Relaxed structures from a DFT study of B on Ge's site in Ge4Se3S (P-1)

They can include metastable forms and reference structures, such as a clean host or a free molecule. Learned potentials proposed many of the starting structures, and made any amorphous part.

A periodic cell (32 Ge, 8 S and 24 Se atoms), relaxed in r2SCAN+rVV10:
64
Lattice="-11.7588 0.0165 -0.0215 3.5389 -2.9523 -10.8487 -3.7098 -11.5476 0.0072" pbc="T T T"
Ge -11.746 -13.422 -9.536
Ge -5.866 -13.43 -9.525
Ge -6.951 -7.652 -9.534
Ge -1.072 -7.661 -9.523
Ge -9.311 -10.564 -9.439
Ge -3.432 -10.572 -9.428
Ge -4.517 -4.794 -9.437
Ge 1.362 -4.802 -9.426
Se -8.364 -13.806 -9.221
Se -2.485 -13.815 -9.21
Se -5.954 -10.903 -9.217
Se -0.074 -10.911 -9.207
Se -9.449 -8.029 -9.229
Se -3.57 -8.037 -9.219
Se -7.038 -5.125 -9.226
Se -1.159 -5.133 -9.215
S -8.866 -10.918 -7.064
S -2.987 -10.926 -7.053
S -9.951 -5.14 -7.072
S -4.071 -5.148 -7.062
Se -6.528 -7.986 -7.025
Se -0.649 -7.994 -7.015
Se -7.613 -2.208 -7.034
Se -1.734 -2.216 -7.024
Ge -8.804 -13.334 -6.719
Ge -2.925 -13.342 -6.708
Ge -12.36 -10.52 -6.733
Ge -6.481 -10.529 -6.722
Ge -9.889 -7.556 -6.728
Ge -4.009 -7.564 -6.717
Ge -7.566 -4.751 -6.731
Ge -1.686 -4.759 -6.72
Ge -9.005 -1.141 -4.155
Ge -10.243 -9.725 -4.143
Ge -4.364 -9.733 -4.132
Ge -7.921 -6.919 -4.146
Ge -2.041 -6.927 -4.135
Ge -5.449 -3.955 -4.141
Ge 0.43 -3.963 -4.13
Ge -3.126 -1.15 -4.144
Se -10.196 -12.268 -3.839
Se -4.317 -12.276 -3.829
S -7.858 -9.335 -3.801
S -1.979 -9.343 -3.79
Se -11.281 -6.49 -3.848
Se -5.402 -6.498 -3.837
S -8.943 -3.557 -3.81
S -3.064 -3.566 -3.799
Se -11.856 -3.572 -1.656
Se -9.445 -0.669 -1.653
Se -10.771 -9.35 -1.648
Se -4.891 -9.358 -1.637
Se -2.481 -6.455 -1.633
Se -8.36 -6.447 -1.644
Se -5.976 -3.58 -1.646
Se -3.566 -0.677 -1.642
Ge -13.292 -9.681 -1.436
Ge -7.413 -9.689 -1.426
Ge -8.498 -3.911 -1.435
Ge -2.618 -3.92 -1.424
Ge -10.858 -6.823 -1.34
Ge -4.978 -6.831 -1.329
Ge -6.063 -1.053 -1.338
Ge -0.184 -1.061 -1.327

A periodic cell (1 B, 31 Ge, 8 S and 24 Se atoms, charge -1), relaxed in r2SCAN+rVV10:
64
Lattice="-11.7588 0.0165 -0.0215 3.5389 -2.9523 -10.8487 -3.7098 -11.5476 0.0072" pbc="T T T"
Ge 3.463 -3.085 -10.828
Ge -7.058 -7.67 -9.765
Ge -5.807 -13.447 -9.569
Ge -1.099 -7.642 -9.628
Ge -9.318 -10.727 -9.497
Ge -4.482 -4.811 -9.498
Ge 1.405 -4.793 -9.492
Ge -3.425 -10.594 -9.421
Se -8.316 -13.827 -9.3
Se -5.944 -10.925 -9.267
Se -9.516 -8.156 -9.314
Se -3.586 -8.043 -9.277
Se -7.052 -5.12 -9.293
Se -1.165 -5.116 -9.267
Se -0.096 -11.251 -9.239
Se -2.332 -13.801 -9.089
B -12.032 -13.307 -9.1
Se -6.557 -7.983 -7.169
Se -7.645 -2.239 -7.208
S -8.851 -10.987 -7.121
Se -0.629 -8.055 -7.123
S -9.929 -5.214 -7.128
S -4.095 -5.161 -7.114
Se -1.808 -2.227 -7.052
S -3.015 -10.828 -7.016
Ge -6.48 -10.507 -6.788
Ge -9.865 -7.618 -6.81
Ge -4.049 -7.577 -6.779
Ge -7.583 -4.766 -6.802
Ge -1.701 -4.771 -6.77
Ge -5.096 -1.851 -6.81
Ge -0.616 -10.569 -6.741
Ge -3.162 -13.152 -6.169
Ge -4.289 -9.834 -4.258
Ge -10.202 -9.729 -4.171
Ge -2.01 -6.987 -4.191
Ge -7.875 -6.939 -4.19
Ge -3.09 -1.193 -4.227
Ge -5.424 -3.993 -4.136
Ge 0.374 -3.949 -3.997
Ge -9.098 -1.072 -3.99
Se -10.235 -12.279 -3.908
Se -4.287 -12.331 -3.918
S -1.892 -9.394 -3.859
Se -11.26 -6.508 -3.931
S -7.796 -9.345 -3.846
Se -5.371 -6.543 -3.837
S -3.048 -3.599 -3.821
S -8.989 -3.497 -3.802
Se -4.79 -9.51 -1.716
Se -10.657 -9.301 -1.7
Se -2.445 -6.529 -1.686
Se -8.347 -6.416 -1.705
Se -5.973 -3.563 -1.669
Se -3.514 -0.723 -1.716
Se -11.832 -3.552 -1.616
Ge -7.328 -9.769 -1.472
Ge -13.165 -9.666 -1.486
Ge -8.503 -3.889 -1.466
Se -9.418 -0.596 -1.527
Ge -10.842 -6.757 -1.431
Ge -2.497 -3.962 -1.432
Ge -6.056 -1.026 -1.415
Ge -4.887 -6.965 -1.329

A periodic cell (1 B, 31 Ge, 8 S and 24 Se atoms, charge +1), relaxed in r2SCAN+rVV10:
64
Lattice="-11.7588 0.0165 -0.0215 3.5389 -2.9523 -10.8487 -3.7098 -11.5476 0.0072" pbc="T T T"
Ge -5.892 -13.382 -9.608
Ge -6.959 -7.682 -9.59
Ge -1.071 -7.61 -9.607
Ge -3.464 -10.537 -9.456
Ge -4.488 -4.803 -9.478
Ge -9.283 -10.718 -9.389
Ge 1.52 -4.829 -9.385
Se -8.392 -13.803 -9.282
Se -6.003 -10.852 -9.258
Se -9.467 -8.156 -9.27
Se -3.579 -7.996 -9.261
Se -7.027 -5.118 -9.296
Se -2.19 -13.797 -9.182
Se -1.055 -5.08 -9.245
Se -0.119 -11.21 -9.113
B -12.254 -13.054 -8.56
Se -6.528 -7.961 -7.068
Se -0.65 -7.98 -7.086
S -9.884 -5.226 -7.068
S -4.04 -5.114 -7.108
Se -1.804 -2.181 -7.081
S -8.833 -10.945 -7.038
S -3.077 -10.806 -7.021
Se -7.591 -2.272 -7.044
Ge -8.707 -13.34 -6.769
Ge -9.876 -7.649 -6.784
Ge -4.003 -7.526 -6.758
Ge -7.514 -4.888 -6.808
Ge -1.661 -4.722 -6.763
Ge -6.444 -10.503 -6.748
Ge -0.714 -10.447 -6.571
Ge -3.134 -13.142 -6.347
Ge -10.236 -9.741 -4.158
Ge -4.375 -9.681 -4.19
Ge -7.916 -6.936 -4.164
Ge -2.025 -6.906 -4.162
Ge -11.282 -3.967 -4.173
Ge -3.168 -1.178 -4.155
Ge -5.458 -3.957 -4.148
Ge -8.989 -1.161 -4.1
Se -4.326 -12.264 -3.932
S -1.969 -9.335 -3.854
Se -11.26 -6.494 -3.889
Se -5.398 -6.5 -3.872
Se -10.191 -12.285 -3.847
S -7.85 -9.355 -3.838
S -8.912 -3.572 -3.807
S -3.065 -3.583 -3.83
Se -10.779 -9.358 -1.679
Se -4.861 -9.391 -1.694
Se -8.347 -6.46 -1.667
Se -2.472 -6.466 -1.654
Se -11.845 -3.579 -1.709
Se -9.44 -0.657 -1.65
Se -3.519 -0.674 -1.666
Se -5.95 -3.598 -1.646
Ge -13.31 -9.654 -1.482
Ge -7.377 -9.686 -1.468
Ge -2.615 -3.928 -1.455
Ge -4.967 -6.868 -1.379
Ge -10.849 -6.826 -1.381
Ge -8.476 -3.93 -1.425
Ge -0.176 -1.081 -1.382
Ge -6.023 -1.069 -1.343

A periodic cell (1 B, 31 Ge, 8 S and 24 Se atoms, atomic moments summing to 0.6 μB), relaxed in r2SCAN+rVV10:
64
Lattice="-11.7588 0.0165 -0.0215 3.5389 -2.9523 -10.8487 -3.7098 -11.5476 0.0072" pbc="T T T"
Ge -7.05 -7.698 -9.754
Ge -5.838 -13.419 -9.585
Ge -1.088 -7.648 -9.646
Ge -9.307 -10.756 -9.475
Ge -4.461 -4.822 -9.488
Ge 1.413 -4.772 -9.464
Ge -3.444 -10.574 -9.446
Se -8.333 -13.837 -9.282
Se -0.112 -11.282 -9.258
Se -5.966 -10.89 -9.267
Se -9.511 -8.186 -9.304
Se -3.584 -8.027 -9.285
Se -7.019 -5.136 -9.257
Se -1.115 -5.11 -9.27
Se -2.359 -13.785 -9.091
B -12.131 -13.28 -8.997
Se -6.55 -7.984 -7.161
Se -7.653 -2.261 -7.202
S -8.862 -10.976 -7.102
Se -0.632 -8.054 -7.129
S -9.937 -5.226 -7.147
S -4.058 -5.15 -7.112
Se -1.825 -2.208 -7.061
S -3.043 -10.815 -7.029
Ge -6.482 -10.509 -6.777
Ge -9.869 -7.643 -6.811
Ge -4.037 -7.576 -6.787
Ge -7.588 -4.801 -6.779
Ge -1.676 -4.748 -6.755
Ge -5.075 -1.837 -6.791
Ge -0.654 -10.559 -6.731
Ge -3.191 -13.14 -6.196
Ge -4.292 -9.83 -4.281
Ge -10.223 -9.708 -4.168
Ge -2.001 -6.982 -4.193
Ge -7.877 -6.939 -4.168
Ge -3.097 -1.201 -4.208
Ge -5.408 -3.992 -4.117
Ge 0.375 -3.919 -3.991
Ge -9.136 -1.089 -3.986
Se -10.282 -12.258 -3.885
Se -4.304 -12.326 -3.919
S -7.818 -9.355 -3.854
S -1.887 -9.408 -3.872
Se -11.258 -6.474 -3.925
Se -5.369 -6.542 -3.819
S -3.027 -3.612 -3.805
S -8.982 -3.506 -3.81
Se -4.79 -9.533 -1.733
Se -10.687 -9.306 -1.688
Se -2.435 -6.523 -1.686
Se -8.355 -6.412 -1.693
Se -5.967 -3.573 -1.659
Se -3.522 -0.708 -1.717
Se -11.824 -3.546 -1.594
Ge -7.338 -9.75 -1.484
Ge -13.186 -9.616 -1.495
Ge -8.503 -3.889 -1.465
Se -9.409 -0.569 -1.498
Ge -10.859 -6.748 -1.433
Ge -2.499 -3.956 -1.413
Ge -6.055 -1.038 -1.407
Ge -4.885 -6.98 -1.327
Ge -11.706 -0.162 -0.031

A periodic cell (1 B, 31 Ge, 8 S and 24 Se atoms, charge -1), relaxed in r2SCAN+rVV10:
64
Lattice="-11.7588 0.0165 -0.0215 3.5389 -2.9523 -10.8487 -3.7098 -11.5476 0.0072" pbc="T T T"
Ge -5.877 -13.254 -9.573
Ge -1.114 -7.626 -9.614
Ge -11.698 -13.439 -9.514
Ge -6.913 -7.702 -9.485
Ge -9.281 -10.562 -9.363
Ge -3.453 -10.547 -9.388
Ge 1.384 -4.836 -9.373
Ge -4.492 -4.734 -9.411
Se -2.439 -13.842 -9.225
Se -9.416 -8.047 -9.188
Se -3.587 -8.005 -9.195
Se -7.012 -5.136 -9.194
Se -1.133 -5.134 -9.172
Se -8.352 -13.743 -9.132
Se -0.031 -10.91 -9.085
Se -5.891 -10.837 -8.917
B -0.697 -10.379 -7.175
Se -0.657 -8.216 -7.126
S -2.544 -10.864 -7.023
S -9.967 -5.131 -7.023
S -4.035 -5.076 -7.038
Se -7.62 -2.244 -7.028
Se -1.612 -2.183 -7.019
S -8.969 -10.887 -6.935
Se -6.523 -7.854 -6.931
Ge -2.753 -13.348 -6.726
Ge -9.898 -7.611 -6.668
Ge -3.981 -7.477 -6.669
Ge -7.572 -4.776 -6.694
Ge -1.62 -4.689 -6.675
Ge -5.122 -1.81 -6.637
Ge -6.625 -10.256 -6.047
Ge -10.959 -10.185 -5.514
Ge -7.883 -6.968 -4.169
Ge -1.965 -7 -4.079
Ge -11.334 -4.083 -4.12
Ge -5.435 -3.928 -4.145
Ge -9.119 -1.294 -4.104
Ge -3.09 -1.14 -4.109
Se -10.368 -12.347 -4.031
Ge -4.262 -9.737 -4.05
S -7.804 -9.332 -3.943
Se -4.307 -12.263 -3.763
Se -11.241 -6.587 -3.768
Se -5.347 -6.459 -3.847
S -8.964 -3.682 -3.763
S -3.044 -3.551 -3.797
S -1.883 -9.397 -3.722
Se -6.003 -3.503 -1.666
Se -3.644 -0.618 -1.678
Ge -7.417 -9.625 -1.603
Se -10.698 -9.416 -1.583
Se -4.869 -9.322 -1.619
Se -8.278 -6.535 -1.626
Se -2.454 -6.442 -1.6
Se -11.857 -3.594 -1.627
Se -9.421 -0.727 -1.584
Ge -6.174 -0.891 -1.523
Ge -8.477 -3.997 -1.399
Ge -2.611 -3.911 -1.412
Ge -13.15 -9.714 -1.315
Ge -4.967 -6.786 -1.348
Ge -0.156 -1.09 -1.26
Ge -10.755 -6.976 -1.203

A periodic cell (1 B, 31 Ge, 8 S and 24 Se atoms, charge +1), relaxed in r2SCAN+rVV10:
64
Lattice="-11.7588 0.0165 -0.0215 3.5389 -2.9523 -10.8487 -3.7098 -11.5476 0.0072" pbc="T T T"
Ge -3.727 -10.296 -10.02
Ge -1.18 -7.588 -9.614
Ge -11.726 -13.516 -9.493
Ge -5.846 -13.377 -9.486
Ge -6.937 -7.634 -9.496
Ge -9.241 -10.604 -9.37
Ge 1.37 -4.882 -9.398
Ge -4.501 -4.764 -9.405
Se -9.44 -8.08 -9.274
Se -2.446 -13.891 -9.216
Se -8.328 -13.778 -9.158
Se -0.082 -10.958 -9.158
Se -6.062 -10.838 -9.198
Se -3.672 -7.905 -9.235
Se -7.032 -5.108 -9.195
Se -1.157 -5.122 -9.132
B -1.113 -10.221 -7.641
S -2.68 -10.875 -7.083
Se -0.703 -8.338 -7.086
S -9.951 -5.25 -7.055
S -8.87 -10.893 -6.992
Se -6.586 -7.929 -6.962
S -4.075 -5.082 -7.014
Se -7.617 -2.212 -6.994
Se -1.627 -2.145 -6.996
Ge -2.748 -13.331 -6.758
Ge -9.86 -7.699 -6.809
Ge -8.8 -13.331 -6.669
Ge -6.486 -10.483 -6.658
Ge -7.566 -4.776 -6.707
Ge -4.039 -7.497 -6.646
Ge -1.68 -4.689 -6.638
Ge -7.865 -6.998 -4.177
Ge -10.242 -9.726 -4.099
Ge -4.299 -9.744 -4.095
Ge -2.025 -6.979 -4.081
Ge -11.311 -3.969 -4.128
Ge -5.452 -3.937 -4.127
Ge -9 -1.16 -4.107
Ge -3.089 -1.144 -4.123
Se -5.381 -6.51 -3.855
Se -10.176 -12.278 -3.803
Se -4.274 -12.279 -3.818
S -7.827 -9.382 -3.781
Se -11.276 -6.516 -3.83
S -8.927 -3.58 -3.754
S -3.061 -3.57 -3.805
S -1.931 -9.37 -3.733
Se -11.864 -3.583 -1.651
Se -10.74 -9.371 -1.601
Se -4.857 -9.37 -1.617
Se -2.495 -6.455 -1.607
Se -8.376 -6.446 -1.585
Se -5.964 -3.584 -1.615
Se -9.423 -0.686 -1.61
Se -3.539 -0.689 -1.612
Ge -13.268 -9.705 -1.379
Ge -7.369 -9.719 -1.411
Ge -4.976 -6.849 -1.362
Ge -8.49 -3.874 -1.378
Ge -2.626 -3.909 -1.425
Ge -10.896 -6.853 -1.319
Ge -0.167 -1.072 -1.315
Ge -6.046 -1.045 -1.314

A periodic cell (1 B, 31 Ge, 8 S and 24 Se atoms, atomic moments summing to 0.6 μB), relaxed in r2SCAN+rVV10:
64
Lattice="-11.7588 0.0165 -0.0215 3.5389 -2.9523 -10.8487 -3.7098 -11.5476 0.0072" pbc="T T T"
Ge -5.858 -13.263 -9.564
Ge -1.154 -7.607 -9.643
Ge -11.716 -13.456 -9.51
Ge -6.893 -7.697 -9.498
Ge -9.276 -10.56 -9.353
Ge -3.48 -10.503 -9.388
Ge 1.364 -4.846 -9.401
Ge -4.48 -4.726 -9.409
Se -2.447 -13.85 -9.199
Se -9.416 -8.043 -9.207
Se -3.617 -7.979 -9.184
Se -6.998 -5.133 -9.204
Se -1.15 -5.119 -9.181
Se -8.338 -13.734 -9.15
Se -0.039 -10.898 -9.074
Se -5.893 -10.84 -8.927
B -0.744 -10.274 -7.239
Se -0.673 -8.174 -7.15
S -2.532 -10.84 -6.989
S -9.948 -5.218 -7.038
S -4.036 -5.065 -7.032
Se -7.615 -2.267 -7.033
Se -1.615 -2.171 -7.022
S -8.946 -10.912 -6.925
Se -6.531 -7.839 -6.939
Ge -2.763 -13.347 -6.701
Ge -9.887 -7.623 -6.738
Ge -7.542 -4.809 -6.699
Ge -1.625 -4.679 -6.67
Ge -5.106 -1.854 -6.655
Ge -3.996 -7.455 -6.63
Ge -6.598 -10.209 -5.974
Ge -10.858 -10.299 -5.522
Ge -7.91 -6.948 -4.163
Ge -5.439 -3.933 -4.153
Ge -4.27 -9.744 -4.065
Ge -1.979 -6.979 -4.071
Ge -11.346 -4.071 -4.124
Ge -9.112 -1.269 -4.101
Ge -3.081 -1.149 -4.133
Se -10.337 -12.352 -4.012
S -7.829 -9.318 -3.963
Se -5.364 -6.454 -3.855
Se -4.289 -12.271 -3.78
Se -11.25 -6.578 -3.772
S -8.973 -3.653 -3.778
S -3.046 -3.555 -3.8
S -1.911 -9.375 -3.726
Se -10.714 -9.41 -1.653
Se -5.997 -3.499 -1.67
Se -3.617 -0.636 -1.685
Ge -7.414 -9.645 -1.622
Se -4.869 -9.327 -1.634
Se -8.296 -6.534 -1.627
Se -2.467 -6.453 -1.588
Se -11.855 -3.592 -1.635
Se -9.42 -0.721 -1.591
Ge -6.134 -0.898 -1.467
Ge -4.978 -6.794 -1.356
Ge -8.482 -3.981 -1.419
Ge -2.611 -3.917 -1.422
Ge -13.152 -9.709 -1.329
Ge -0.154 -1.086 -1.273
Ge -10.777 -6.983 -1.218

A periodic cell (1 B, 31 Ge, 8 S and 24 Se atoms, charge -1), relaxed in r2SCAN+rVV10:
64
Lattice="-11.7588 0.0165 -0.0215 3.5389 -2.9523 -10.8487 -3.7098 -11.5476 0.0072" pbc="T T T"
Ge -11.895 -13.418 -9.654
Ge -9.305 -10.557 -9.508
Ge -6.947 -7.661 -9.536
Ge -1.079 -7.61 -9.541
Ge 1.273 -4.681 -9.541
Ge -5.876 -13.516 -9.374
Ge -4.544 -4.822 -9.432
Se -8.422 -13.834 -9.258
Se -2.567 -13.768 -9.309
Se -0.063 -10.876 -9.286
Se -9.435 -8.026 -9.263
Se -7.069 -5.134 -9.253
Se -5.827 -10.977 -9.168
Ge -3.257 -10.778 -9.153
Se -3.522 -8.144 -9.189
Se -1.23 -5.081 -9.24
S -8.85 -10.949 -7.129
S -4.135 -5.192 -7.071
S -9.984 -5.085 -7.147
Se -7.745 -2.161 -7.105
Se -6.522 -8.021 -7.029
Se -0.589 -7.896 -7.048
Se -1.731 -2.247 -6.928
Ge -8.9 -13.35 -6.789
S -2.717 -10.864 -6.771
Ge -6.482 -10.567 -6.751
Ge -12.143 -10.39 -6.773
Ge -9.865 -7.454 -6.772
Ge -7.646 -4.693 -6.777
Ge -4.003 -7.583 -6.724
Ge -1.733 -4.709 -6.717
Ge -2.225 -13.013 -5.497
Ge -3.069 -1.344 -4.623
Ge -4.317 -9.714 -4.234
Ge -7.974 -6.972 -4.187
Ge -2.038 -6.886 -4.17
Ge -5.485 -4.02 -4.182
Ge -10.393 -9.717 -4.129
Ge 0.395 -3.881 -4.13
Se -10.582 -12.327 -3.879
Se -4.297 -12.287 -3.913
Se -5.433 -6.546 -3.856
Se -11.264 -6.442 -3.875
S -3.081 -3.676 -3.889
S -7.978 -9.356 -3.821
S -1.952 -9.296 -3.815
S -8.944 -3.317 -3.691
B -8.904 -1.349 -3.749
Se -3.634 -0.729 -1.921
Se -9.492 -0.684 -1.841
Se -4.9 -9.41 -1.739
Se -2.492 -6.456 -1.655
Se -8.362 -6.436 -1.674
Se -5.945 -3.604 -1.663
Se -11.889 -3.537 -1.656
Se -10.806 -9.324 -1.634
Ge -13.329 -9.686 -1.483
Ge -2.66 -3.898 -1.47
Ge -7.41 -9.822 -1.416
Ge -4.987 -6.888 -1.354
Ge -10.86 -6.788 -1.374
Ge -6.066 -1.064 -1.412
Ge -0.209 -1.04 -1.381
Ge -8.436 -3.925 -1.337

A periodic cell (1 B, 31 Ge, 8 S and 24 Se atoms, charge +1), relaxed in r2SCAN+rVV10:
64
Lattice="-11.7588 0.0165 -0.0215 3.5389 -2.9523 -10.8487 -3.7098 -11.5476 0.0072" pbc="T T T"
Ge -11.761 -13.405 -9.569
Ge -1.049 -7.63 -9.583
Ge -5.889 -13.416 -9.543
Ge -9.318 -10.557 -9.457
Ge -3.449 -10.605 -9.485
Ge -6.959 -7.639 -9.511
Ge 1.351 -4.777 -9.465
Ge -4.528 -4.785 -9.425
Se -8.392 -13.807 -9.27
Se -2.515 -13.796 -9.278
Se -0.083 -10.89 -9.25
Se -3.569 -8.035 -9.293
Se -1.171 -5.103 -9.253
Se -5.973 -10.892 -9.241
Se -9.442 -8.022 -9.238
Se -7.045 -5.113 -9.242
S -8.888 -10.924 -7.082
S -3.003 -10.895 -7.124
Se -0.672 -7.98 -7.07
S -9.967 -5.098 -7.108
S -4.089 -5.115 -7.055
Se -7.657 -2.175 -7.069
Se -6.546 -7.977 -7.017
Se -1.746 -2.202 -7.044
Ge -8.848 -13.341 -6.789
Ge -2.914 -13.327 -6.78
Ge -0.606 -10.531 -6.765
Ge -9.924 -7.505 -6.753
Ge -7.59 -4.7 -6.771
Ge -6.503 -10.544 -6.746
Ge -4.044 -7.521 -6.71
Ge -1.688 -4.742 -6.739
Ge -3.074 -1.217 -4.252
Ge -4.353 -9.739 -4.193
Ge -7.927 -6.964 -4.233
Ge -2.01 -6.893 -4.166
Ge -5.422 -4.003 -4.2
Ge -10.411 -9.712 -4.097
Ge 0.414 -3.766 -4.05
Se -4.266 -12.299 -3.888
Se -5.384 -6.543 -3.902
Se -11.248 -6.372 -3.882
Se -10.504 -12.355 -3.758
S -7.983 -9.379 -3.85
S -1.964 -9.337 -3.843
S -3.016 -3.633 -3.845
S -8.934 -3.211 -3.762
B -8.575 -1.543 -3.201
Se -4.931 -9.391 -1.715
Se -8.329 -6.516 -1.685
Se -2.471 -6.479 -1.664
Se -9.47 -0.657 -1.687
Se -3.538 -0.709 -1.745
Se -10.831 -9.276 -1.64
Se -5.846 -3.658 -1.634
Se -11.86 -3.551 -1.609
Ge -7.449 -9.72 -1.484
Ge -13.335 -9.586 -1.501
Ge -4.981 -6.87 -1.39
Ge -10.853 -6.737 -1.383
Ge -2.633 -3.938 -1.442
Ge -0.255 -1.061 -1.373
Ge -5.964 -1.151 -1.238
Ge -8.228 -4.138 -0.92

A periodic cell (1 B, 31 Ge, 8 S and 24 Se atoms, atomic moments summing to 0.6 μB), relaxed in r2SCAN+rVV10:
64
Lattice="-11.7588 0.0165 -0.0215 3.5389 -2.9523 -10.8487 -3.7098 -11.5476 0.0072" pbc="T T T"
Ge -11.905 -13.408 -9.681
Ge 1.275 -4.676 -9.557
Ge -9.319 -10.548 -9.512
Ge -6.94 -7.665 -9.531
Ge -1.082 -7.625 -9.54
Ge -4.524 -4.823 -9.414
Se -2.566 -13.77 -9.284
Ge -5.871 -13.51 -9.344
Se -0.08 -10.869 -9.291
Se -9.436 -8.016 -9.272
Se -7.05 -5.135 -9.272
Se -8.414 -13.837 -9.239
Se -5.857 -10.975 -9.163
Ge -3.301 -10.773 -9.193
Se -3.53 -8.148 -9.181
Se -1.223 -5.083 -9.246
S -9.981 -5.088 -7.164
S -8.876 -10.935 -7.129
S -4.112 -5.188 -7.056
Se -7.752 -2.168 -7.135
Se -6.528 -8.009 -7.027
Se -0.602 -7.917 -7.047
Se -1.687 -2.248 -6.896
Ge -8.922 -13.336 -6.783
S -2.756 -10.866 -6.789
Ge -12.153 -10.404 -6.791
Ge -9.866 -7.46 -6.783
Ge -7.641 -4.698 -6.804
Ge -6.506 -10.553 -6.738
Ge -4.006 -7.58 -6.712
Ge -1.704 -4.724 -6.723
Ge -2.283 -12.904 -5.469
Ge -3.068 -1.37 -4.669
Ge -4.332 -9.667 -4.213
Ge -7.963 -6.981 -4.205
Ge -2.054 -6.865 -4.164
Ge -5.472 -4.037 -4.211
Ge -10.393 -9.708 -4.142
Ge 0.435 -3.89 -4.11
Se -10.585 -12.341 -3.904
Se -4.312 -12.244 -3.901
Se -5.424 -6.556 -3.854
Se -11.266 -6.402 -3.881
S -3.07 -3.692 -3.896
S -7.984 -9.366 -3.826
S -1.958 -9.28 -3.81
S -8.908 -3.351 -3.675
B -8.84 -1.429 -3.659
Se -3.633 -0.735 -1.931
Se -9.484 -0.692 -1.843
Se -4.907 -9.405 -1.722
Se -10.804 -9.31 -1.652
Se -8.357 -6.452 -1.677
Se -2.501 -6.462 -1.651
Se -11.889 -3.551 -1.684
Se -5.93 -3.613 -1.671
Ge -13.318 -9.662 -1.484
Ge -2.673 -3.902 -1.479
Ge -7.418 -9.828 -1.416
Ge -10.851 -6.774 -1.363
Ge -6.049 -1.085 -1.409
Ge -0.216 -1.056 -1.381
Ge -5 -6.883 -1.344
Ge -8.407 -3.958 -1.299

A periodic cell (1 B, 31 Ge, 8 S and 24 Se atoms, charge +1), relaxed in r2SCAN+rVV10:
64
Lattice="-11.7588 0.0165 -0.0215 3.5389 -2.9523 -10.8487 -3.7098 -11.5476 0.0072" pbc="T T T"
Ge -5.91 -13.362 -9.635
Ge -6.968 -7.663 -9.597
Ge -1.078 -7.611 -9.606
Ge -3.471 -10.508 -9.487
Ge -4.504 -4.786 -9.487
Ge -9.266 -10.702 -9.391
Ge 1.514 -4.828 -9.381
Se -8.402 -13.783 -9.282
Se -6.003 -10.833 -9.258
Se -9.475 -8.139 -9.269
Se -3.592 -7.98 -9.269
Se -7.04 -5.105 -9.289
Se -1.057 -5.08 -9.246
Se -2.199 -13.768 -9.138
Se -0.091 -11.205 -9.132
B -12.225 -13.029 -8.557
Se -0.667 -7.972 -7.082
Se -6.536 -7.944 -7.071
S -9.889 -5.223 -7.064
S -4.046 -5.092 -7.114
Se -7.572 -2.262 -7.051
Se -1.785 -2.178 -7.11
S -8.836 -10.928 -7.036
S -3.082 -10.824 -7.048
Ge -8.692 -13.32 -6.766
Ge -9.891 -7.649 -6.777
Ge -4.012 -7.503 -6.764
Ge -7.517 -4.891 -6.8
Ge -1.665 -4.716 -6.765
Ge -6.447 -10.486 -6.742
Ge -0.738 -10.436 -6.559
Ge -3.071 -13.197 -6.522
Ge -10.24 -9.731 -4.157
Ge -4.386 -9.7 -4.18
Ge -7.922 -6.917 -4.16
Ge -2.034 -6.9 -4.167
Ge -11.298 -3.953 -4.177
Ge -5.455 -3.942 -4.149
Ge -3.147 -1.157 -4.144
Ge -8.999 -1.136 -4.11
Se -4.32 -12.267 -3.904
S -1.976 -9.334 -3.864
Se -11.269 -6.491 -3.89
Se -5.401 -6.488 -3.883
Se -10.191 -12.269 -3.846
S -7.855 -9.337 -3.844
S -8.923 -3.552 -3.817
S -3.063 -3.567 -3.83
Se -4.869 -9.375 -1.684
Se -10.783 -9.343 -1.678
Se -2.483 -6.457 -1.661
Se -8.354 -6.444 -1.665
Se -11.85 -3.564 -1.704
Se -5.959 -3.586 -1.654
Se -3.534 -0.658 -1.66
Se -9.45 -0.644 -1.655
Ge -7.387 -9.671 -1.475
Ge -13.315 -9.646 -1.489
Ge -2.614 -3.92 -1.458
Ge -4.977 -6.852 -1.388
Ge -10.861 -6.808 -1.385
Ge -8.487 -3.909 -1.441
Ge -0.197 -1.056 -1.38
Ge -6.036 -1.057 -1.349
